Relaxed structures: Fddd RuGa2(111) on P-3m1 BaMg2Sb2(10-11)

2 cells of RuGa2(111) on 1 of BaMg2Sb2(10-11), with [10-1] along [1-210]; the film is strained by +0.3% and −3.6% in the plane and +1.5% along its normal. The learned potential PET-MAD placed the film on the substrate, for up to three pairs of terminations. DFT then relaxed up to 6 Å on each side of the interface, with the rest of the substrate held and the rest of the film rigid, and the same atoms of each slab alone.

The interface (6 Ba, 48 Ga, 12 Mg, 24 Ru and 12 Sb atoms), relaxed in r2SCAN+rVV10:
102
Lattice="4.7759 0 0 -2.3879 9.1385 0 0 0 57.6" pbc="T T F"
Mg 2.39 4.942 7.082
Sb 0.003 6.345 7.44
Ba 2.39 8.935 7.665
Sb 2.39 2.319 7.917
Mg 0.003 3.673 8.818
Mg 0.003 6.783 10.307
Sb 2.388 8.212 11.117
Ba 2.388 1.651 11.385
Sb 0 4.226 11.624
Mg 2.388 5.632 12.456
Mg 2.388 8.68 14.002
Sb 2.388 0.948 14.834
Ba 0 3.523 15.073
Sb 2.388 6.098 15.312
Mg 0 7.504 16.144
Mg 2.388 1.413 17.69
Sb 0 2.82 18.522
Ba 2.388 5.395 18.761
Sb 0 7.97 19
Mg 0 0.237 19.833
Mg 0 3.285 21.378
Sb 2.388 4.692 22.21
Ba 0.012 7.278 22.429
Sb 0.028 0.677 22.679
Mg 2.427 2.062 23.424
Mg 2.431 5.165 25.038
Sb 0.024 6.598 25.868
Sb 2.409 2.58 26.217
Ba 2.336 9.115 26.266
Mg 0.148 4.044 27.224
Ga 0.192 6.773 28.666
Ga 3.535 2.154 28.757
Ga 2.393 4.684 29.369
Ga 1.262 0.223 29.463
Ru -0.006 4.419 29.871
Ru 1.249 8.972 29.869
Ru -1.141 7.173 30.846
Ru 2.405 2.595 30.917
Ga 0.042 1.964 31.042
Ga 1.271 6.504 31.03
Ga 2.298 0.208 32.001
Ga 3.455 4.788 31.987
Ga 1.081 4.084 32.408
Ga 2.306 8.638 32.4
Ga -0.099 6.863 33.239
Ga 3.483 2.289 33.257
Ru 2.276 6.273 33.641
Ru 1.081 1.697 33.651
Ru -0.188 4.438 34.528
Ru 1.006 9.007 34.528
Ga 2.194 3.843 34.853
Ga -1.388 8.412 34.853
Ga -0.241 2.06 35.755
Ga 0.953 6.63 35.755
Ga 2.145 1.372 36.131
Ga -1.437 5.941 36.131
Ga 0.896 4.155 37.026
Ga 2.09 8.724 37.026
Ru 3.279 3.56 37.357
Ru -0.303 8.129 37.357
Ru 0.841 1.741 38.275
Ru 2.035 6.31 38.275
Ga 3.223 1.146 38.6
Ga -0.359 5.716 38.6
Ga 1.982 3.933 39.503
Ga -1.6 8.502 39.503
Ga -0.408 3.244 39.878
Ga 0.785 7.813 39.878
Ga 1.925 1.458 40.773
Ga 3.119 6.027 40.773
Ru 4.308 0.863 41.104
Ru 0.726 5.433 41.104
Ru 3.064 3.614 42.022
Ru -0.518 8.183 42.022
Ga 0.67 3.019 42.347
Ga 1.864 7.588 42.347
Ga 3.01 1.236 43.25
Ga -0.572 5.806 43.25
Ga 0.62 0.547 43.625
Ga 1.814 5.117 43.625
Ga -0.628 3.331 44.52
Ga 0.566 7.9 44.52
Ru 1.754 2.736 44.852
Ru -1.827 7.305 44.852
Ru 4.091 0.923 45.731
Ru 0.509 5.492 45.731
Ga 1.7 0.317 46.107
Ga 2.894 4.886 46.107
Ga 0.484 3.124 46.987
Ga 1.678 7.693 46.987
Ga 2.879 2.419 47.42
Ga -0.703 6.988 47.42
Ga 0.32 0.712 48.219
Ga 1.514 5.281 48.219
Ru 2.739 0.036 48.474
Ru -0.843 4.605 48.474
Ru 1.577 2.778 49.521
Ru 2.771 7.347 49.521
Ga 3.953 2.507 50.053
Ga 0.371 7.077 50.053
Ga 1.193 0.442 50.553
Ga 2.387 5.012 50.553

The strained slab of Fddd RuGa2(111) alone (48 Ga and 24 Ru atoms), relaxed in r2SCAN+rVV10:
72
Lattice="4.7759 0 0 -2.3879 9.1385 0 0 0 35.84" pbc="T T F"
Ga 4.071 2.204 7.059
Ga 0.489 6.773 7.059
Ga 1.316 0.144 7.54
Ga 2.511 4.716 7.542
Ru 0.111 4.431 8.068
Ru 1.304 9.001 8.068
Ru 2.523 2.613 9.1
Ru -1.06 7.181 9.1
Ga 0.174 1.916 9.386
Ga 1.367 6.486 9.387
Ga 2.368 0.226 10.182
Ga -1.213 4.795 10.183
Ga 1.186 4.077 10.63
Ga 2.379 8.647 10.63
Ga 3.548 2.317 11.492
Ga -0.034 6.887 11.492
Ru 1.157 1.706 11.865
Ru 2.351 6.275 11.865
Ru -0.107 4.455 12.759
Ru 1.087 9.024 12.759
Ga 2.275 3.861 13.083
Ga -1.307 8.43 13.083
Ga -0.16 2.078 13.986
Ga 1.034 6.647 13.986
Ga 2.225 1.389 14.361
Ga -1.356 5.958 14.361
Ga 0.977 4.172 15.257
Ga 2.171 8.742 15.257
Ru 3.36 3.578 15.588
Ru -0.222 8.147 15.588
Ru 0.922 1.758 16.506
Ru 2.116 6.328 16.506
Ga 3.304 1.164 16.83
Ga -0.278 5.733 16.83
Ga 2.062 3.95 17.733
Ga -1.519 8.52 17.733
Ga -0.328 3.262 18.108
Ga 0.866 7.831 18.108
Ga 2.006 1.476 19.004
Ga -1.576 6.045 19.004
Ru 4.388 0.881 19.335
Ru 0.806 5.45 19.335
Ru 3.145 3.631 20.253
Ru -0.437 8.2 20.253
Ga 0.751 3.036 20.578
Ga 1.945 7.606 20.578
Ga 3.091 1.254 21.48
Ga -0.491 5.823 21.48
Ga 0.701 0.565 21.856
Ga 1.895 5.134 21.856
Ga -0.547 3.348 22.751
Ga 0.647 7.918 22.751
Ru 1.835 2.753 23.082
Ru -1.747 7.323 23.082
Ru 4.172 0.94 23.962
Ru 0.59 5.509 23.962
Ga 1.781 0.335 24.337
Ga 2.975 4.904 24.337
Ga 0.565 3.141 25.218
Ga 1.758 7.711 25.218
Ga 2.96 2.436 25.651
Ga -0.622 7.006 25.651
Ga 0.401 0.729 26.449
Ga 1.595 5.299 26.449
Ru 2.819 0.054 26.705
Ru -0.762 4.623 26.705
Ru 1.658 2.796 27.752
Ru -1.924 7.365 27.752
Ga 4.034 2.525 28.284
Ga 0.452 7.094 28.284
Ga 1.274 0.46 28.784
Ga 2.468 5.029 28.784
